Relaxed surfaces of BeO (P63mc)

Miller indices refer to the conventional cell with roughly a = 2.7 Å, c = 4.4 Å. A slab's termination, or an adsorbate's site, needn't be the most stable one. Unless it was free, the lattice is the bulk crystal's, which may come from another functional.

A (10-14) slab (22 Be and 22 O atoms), relaxed in r2SCAN with the first 16 atoms held:
44
Lattice="2.6905 0 0 0 10.2937 0 0 0 23.9708" pbc="T T F"
O 0 6.296 10.183
Be 1.345 7.227 10.337
Be 0 1.376 10.667
O 0 10.037 10.842
O 1.345 4.187 11.172
Be 0 5.117 11.326
Be 1.345 9.561 11.656
O 1.345 7.927 11.831
O 0 2.077 12.161
Be 1.345 3.007 12.315
Be 0 7.451 12.645
O 0 5.818 12.82
O 1.345 10.261 13.15
Be 0 0.898 13.304
Be 1.345 5.341 13.634
O 1.345 3.708 13.809
O 0 7.825 6.63
Be 1.345 7.053 6.92
O 1.345 2.326 7.259
Be 0 2.995 7.579
Be 0 8.904 7.636
O 1.345 5.853 7.815
O 0 0.096 8.127
Be 1.345 1.069 8.221
Be 0 5.52 8.591
O 0 3.885 8.9
O 1.345 8.502 9.107
Be 0 9.384 9.483
Be 1.345 3.451 9.692
O 1.345 1.779 9.838
O 0 8.158 14.111
Be 1.345 9.049 14.303
Be 0 3.19 14.572
O 0 1.607 14.813
O 1.345 5.993 15.096
Be 0 6.976 15.419
Be 1.345 1.072 15.683
O 1.345 9.781 15.827
Be 1.345 4.826 16.064
O 0 4.004 16.215
Be 0 9.019 16.42
O 0 7.621 16.741
Be 0 2.59 17.013
O 1.345 1.912 17.077

A (10-14) slab (22 Be and 22 O atoms), relaxed in r2SCAN with the first 16 atoms held:
44
Lattice="2.6905 0 0 0 10.2937 0 0 0 23.9708" pbc="T T F"
Be 1.345 9.561 10.161
O 1.345 7.927 10.337
O 0 2.077 10.667
Be 1.345 3.007 10.821
Be 0 7.451 11.15
O 0 5.818 11.326
O 1.345 10.261 11.656
Be 0 0.898 11.81
Be 1.345 5.341 12.14
O 1.345 3.708 12.315
O 0 8.151 12.645
Be 1.345 9.082 12.799
Be 0 3.232 13.129
O 0 1.598 13.304
O 1.345 6.042 13.634
Be 0 6.972 13.788
O 0 0.243 6.725
Be 1.345 0.851 7.058
O 0 3.992 7.348
Be 0 5.417 7.523
Be 0 9.189 7.608
O 1.345 8.367 7.67
Be 1.345 3.421 8.106
O 1.345 1.847 8.338
O 0 6.307 8.693
Be 1.345 7.347 8.81
Be 0 1.327 9.179
O 0 10.037 9.386
O 1.345 4.191 9.669
Be 0 5.082 9.882
Be 1.345 1.139 14.126
O 1.345 9.751 14.305
O 0 3.95 14.604
Be 1.345 4.776 14.74
Be 0 9.34 15.158
O 0 7.646 15.328
O 1.345 1.776 15.621
Be 1.345 7.038 15.851
Be 0 2.672 15.974
O 1.345 5.599 16.362
Be 1.345 0.48 16.536
O 0 10.03 16.592
Be 0 4.818 16.907
O 0 3.435 17.255

A (10-13) slab (36 Be and 36 O atoms), relaxed in r2SCAN with the first 32 atoms held:
72
Lattice="5.381 0 0 1.3453 8.2436 0 0 0 24.5361" pbc="T T F"
Be 2.691 2.158 10.415
Be 5.381 2.158 10.415
O 1.345 5.008 10.58
O 4.036 5.008 10.58
Be 2.691 5.95 10.621
Be 5.381 5.95 10.621
O 2.691 0.557 10.786
O 5.381 0.557 10.786
Be 1.345 0.182 11.651
Be 4.036 0.182 11.651
O 2.691 3.033 11.815
O 5.381 3.033 11.815
Be 1.345 3.975 11.856
Be 4.036 3.975 11.856
O 2.691 6.825 12.021
O 5.381 6.825 12.021
Be 1.345 6.45 12.886
Be 4.036 6.45 12.886
O 1.345 1.057 13.05
O 4.036 1.057 13.05
Be 2.691 1.999 13.091
Be 5.381 1.999 13.091
O 1.345 4.849 13.256
O 4.036 4.849 13.256
Be 2.691 4.474 14.121
Be 5.381 4.474 14.121
Be 1.345 0.023 14.327
Be 4.036 0.023 14.327
O 1.345 7.325 14.285
O 4.036 7.325 14.285
O 2.691 2.874 14.491
O 5.381 2.874 14.491
O 1.344 2.738 6.913
O 4.038 2.738 6.918
Be 1.348 7.885 7.037
Be 2.691 3.425 7.117
Be 5.381 3.424 7.131
O 4.035 6.378 7.116
O 1.345 6.456 7.074
Be 2.73 6.064 7.833
Be 5.341 6.067 7.831
O 5.382 0.712 8.073
Be 1.402 1.637 8.088
Be 3.979 1.636 8.09
O 2.69 0.767 8.177
O 2.682 4.477 8.331
O 5.39 4.483 8.332
Be 1.343 4.124 9.167
Be 4.038 4.127 9.159
Be 4.036 7.896 9.28
O 2.68 6.977 9.376
O 5.391 6.978 9.376
Be 1.345 7.875 9.406
O 1.335 2.537 9.594
O 4.046 2.54 9.594
Be 1.349 2.515 15.359
Be 4.032 2.515 15.362
O 2.69 5.349 15.551
O 5.381 5.364 15.591
Be 1.374 6.267 15.576
Be 4.007 6.267 15.576
O 1.345 0.898 15.773
O 4.036 0.908 15.779
Be 2.681 0.326 16.343
Be 5.39 0.326 16.342
Be 2.69 4.101 16.553
Be 5.381 4.07 16.553
O 1.35 3.399 16.72
O 4.031 3.403 16.722
O 1.317 7.189 16.97
O 4.064 7.188 16.97
Be 5.381 6.801 17.478

A (10-12) slab (28 Be and 28 O atoms), relaxed in r2SCAN with the first 22 atoms held:
56
Lattice="5.381 0 0 0 6.3884 0 0 0 24.5767" pbc="T T F"
O 0 1.852 10.57
O 2.691 1.852 10.57
Be 1.345 5.412 10.96
Be 4.036 5.412 10.96
O 0 4.48 11.102
O 2.691 4.48 11.102
Be 1.345 1.651 11.491
Be 4.036 1.651 11.491
O 1.345 0.153 12.164
O 4.036 0.153 12.164
Be 0 3.712 12.554
Be 2.691 3.712 12.554
O 1.345 2.78 12.695
O 4.036 2.78 12.695
Be 0 6.34 13.085
Be 2.691 6.34 13.085
O 0 4.841 13.758
O 2.691 4.841 13.758
Be 1.345 2.013 14.148
Be 4.036 2.013 14.148
O 0 1.081 14.289
O 2.691 1.081 14.289
Be 5.379 0.315 7.019
O 2.691 5.08 7.375
O 0 5.314 7.361
O 0 1.735 7.477
O 2.691 1.604 7.902
Be 1.389 2.393 7.926
Be 3.992 2.394 7.926
Be 1.407 5.006 8.125
Be 3.974 5.006 8.126
O 1.312 3.532 8.987
O 4.068 3.532 8.988
Be 2.691 0.708 9.295
O 1.339 6.202 9.505
O 4.042 6.202 9.505
Be 0 0.579 9.627
Be 0 3.381 9.899
Be 2.69 3.358 9.893
Be 1.345 4.635 14.664
Be 4.036 4.637 14.667
O 4.036 3.139 15.345
O 1.345 3.154 15.36
Be 2.717 0.321 15.773
Be 5.355 0.321 15.773
O 1.345 5.781 15.885
O 4.036 5.767 15.875
Be 2.738 2.912 16.325
Be 5.333 2.912 16.325
O 0.01 1.43 16.944
O 2.68 1.43 16.944
Be 1.345 4.689 17.05
Be 4.036 4.753 17.12
O 2.693 4.107 17.426
O 5.378 4.107 17.426
Be 1.345 1.379 17.454

A (10-10) slab with H2O added as an adsorbate (32 Be, 2 H and 33 O atoms), relaxed in r2SCAN with the first 24 atoms held:
67
Lattice="5.381 4.3699 0 -5.381 4.3699 0 0 0 21.1868" pbc="T T F"
O -1.35 1.615 5.5
O 1.34 1.615 5.498
O -1.351 5.985 5.499
O 1.34 5.985 5.5
Be -4.041 4.504 5.717
Be -1.351 4.505 5.717
Be 1.34 4.504 5.718
Be 4.032 4.504 5.718
Be -0.005 2.168 6.118
Be -2.696 6.536 6.123
Be -0.005 6.535 6.123
Be 2.686 6.534 6.124
O -2.696 3.827 6.194
O -0.005 3.826 6.192
O 2.685 3.827 6.193
O -0.005 8.196 6.194
O -0.005 1.634 7.803
Be -2.696 4.371 7.83
Be -0.006 4.372 7.832
Be 2.686 4.371 7.831
Be 5.377 4.371 7.831
O -2.696 6.004 7.8
O -0.006 6.004 7.8
O 2.686 6.004 7.8
Be -1.348 2.164 8.546
Be 1.339 2.164 8.545
Be -1.354 6.534 8.545
Be 1.34 6.533 8.54
O -4.041 3.82 8.557
O -1.352 3.822 8.558
O 1.34 3.822 8.557
O 4.031 3.822 8.558
O -1.347 1.637 10.127
O 1.34 1.634 10.122
Be 1.34 4.346 10.142
Be -4.041 4.356 10.133
Be -1.346 4.352 10.139
Be 4.026 4.352 10.138
O -1.354 6.007 10.127
O 1.341 6.006 10.123
Be -0.006 6.548 10.841
Be 2.689 6.548 10.846
Be 0.01 2.185 10.878
Be 2.667 2.186 10.876
O -2.7 3.816 10.887
O -0.005 3.823 10.886
O 2.685 3.823 10.885
O -0.002 8.186 10.887
O -0.013 1.638 12.468
Be -2.673 4.359 12.515
Be 5.352 4.358 12.516
O -2.692 6.009 12.471
O 0.001 6.013 12.482
O 2.682 6.014 12.488
Be 0.011 4.335 12.559
Be 2.669 4.335 12.558
Be -1.354 6.685 12.927
Be -1.344 2.314 12.952
Be 1.341 6.679 12.956
Be 1.329 2.269 13.216
O -4.041 3.807 13.213
O -1.353 3.799 13.187
O 1.341 3.81 13.203
O 4.031 3.793 13.184
H -4.05 4.892 14.441
O 1.251 1.481 14.741
H 1.944 1.675 15.377

A (10-10) slab with NH3 added as an adsorbate (32 Be, 3 H, 1 N and 32 O atoms), relaxed in r2SCAN with the first 24 atoms held:
68
Lattice="5.381 4.3699 0 -5.381 4.3699 0 0 0 21.1868" pbc="T T F"
O -1.35 1.615 5.5
O 1.34 1.615 5.498
O -1.351 5.985 5.499
O 1.34 5.985 5.5
Be -4.041 4.504 5.717
Be -1.351 4.505 5.717
Be 1.34 4.504 5.718
Be 4.032 4.504 5.718
Be -0.005 2.168 6.118
Be -2.696 6.536 6.123
Be -0.005 6.535 6.123
Be 2.686 6.534 6.124
O -2.696 3.827 6.194
O -0.005 3.826 6.192
O 2.685 3.827 6.193
O -0.005 8.196 6.194
O -0.005 1.634 7.803
Be -2.696 4.371 7.83
Be -0.006 4.372 7.832
Be 2.686 4.371 7.831
Be 5.377 4.371 7.831
O -2.696 6.004 7.8
O -0.006 6.004 7.8
O 2.686 6.004 7.8
Be -1.347 2.164 8.545
Be 1.34 2.164 8.546
Be -1.354 6.534 8.545
Be 1.34 6.534 8.538
O -4.041 3.821 8.557
O -1.351 3.822 8.557
O 1.34 3.822 8.558
O 4.031 3.822 8.557
O -1.345 1.637 10.127
O 1.34 1.634 10.125
Be 1.34 4.346 10.142
Be -4.041 4.355 10.137
Be -1.349 4.352 10.138
Be 4.028 4.352 10.138
O -1.356 6.007 10.127
O 1.34 6.006 10.12
Be -0.008 6.552 10.838
Be 2.688 6.552 10.838
Be 0.013 2.183 10.879
Be 2.666 2.183 10.879
O -2.697 3.818 10.886
O -0.007 3.821 10.885
O 2.687 3.821 10.886
O -0.004 8.188 10.886
O -0.009 1.641 12.484
Be 0.008 4.339 12.547
Be 2.672 4.339 12.547
Be -2.688 4.358 12.536
O -2.693 6.011 12.484
O -0.006 6.012 12.472
O 2.685 6.012 12.473
Be -0.013 8.727 12.535
Be -1.349 2.32 12.922
Be -1.352 6.69 12.922
Be 1.34 6.676 12.935
Be 1.34 2.281 13.23
O -4.041 3.789 13.196
O -1.352 3.797 13.198
O 1.34 3.83 13.191
O 4.032 3.797 13.197
H -4.056 4.99 14.787
N 1.339 1.638 14.894
H 0.531 1.937 15.426
H 2.162 1.912 15.418

A (10-10) slab (32 Be and 32 O atoms), relaxed in r2SCAN with the first 24 atoms held:
64
Lattice="5.381 4.3699 0 -5.381 4.3699 0 0 0 21.1868" pbc="T T F"
O -1.35 1.615 5.5
O 1.34 1.615 5.498
O -1.351 5.985 5.499
O 1.34 5.985 5.5
Be -4.041 4.504 5.717
Be -1.351 4.505 5.717
Be 1.34 4.504 5.718
Be 4.032 4.504 5.718
Be -0.005 2.168 6.118
Be -2.696 6.536 6.123
Be -0.005 6.535 6.123
Be 2.686 6.534 6.124
O -2.696 3.827 6.194
O -0.005 3.826 6.192
O 2.685 3.827 6.193
O -0.005 8.196 6.194
O -0.005 1.634 7.803
Be -2.696 4.371 7.83
Be -0.006 4.372 7.832
Be 2.686 4.371 7.831
Be 5.377 4.371 7.831
O -2.696 6.004 7.8
O -0.006 6.004 7.8
O 2.686 6.004 7.8
Be -1.35 2.165 8.542
Be 1.34 2.165 8.542
Be -1.351 6.535 8.542
Be 1.34 6.534 8.542
O -4.041 3.821 8.556
O -1.351 3.822 8.556
O 1.34 3.822 8.556
O 4.031 3.821 8.556
O -1.351 1.637 10.127
O 1.34 1.637 10.127
Be -4.041 4.35 10.14
Be -1.351 4.35 10.14
Be 1.34 4.35 10.14
Be 4.03 4.35 10.14
O -1.351 6.006 10.126
O 1.34 6.006 10.127
Be -0.005 2.186 10.851
Be 2.685 2.186 10.851
O -2.696 3.819 10.882
O -0.005 3.819 10.882
O 2.685 3.819 10.882
Be -0.005 6.556 10.851
Be 2.685 6.556 10.851
O -0.005 8.189 10.882
O -0.005 1.641 12.49
O -2.696 6.011 12.49
O -0.005 6.01 12.49
O 2.685 6.011 12.49
Be -2.696 4.35 12.561
Be -0.005 4.35 12.561
Be 2.685 4.35 12.561
Be -0.005 8.719 12.561
Be -1.35 2.318 12.965
Be 1.34 2.318 12.965
Be -1.351 6.688 12.965
Be 1.34 6.688 12.965
O -4.041 3.799 13.184
O -1.35 3.799 13.185
O 1.34 3.799 13.184
O 4.031 3.799 13.184
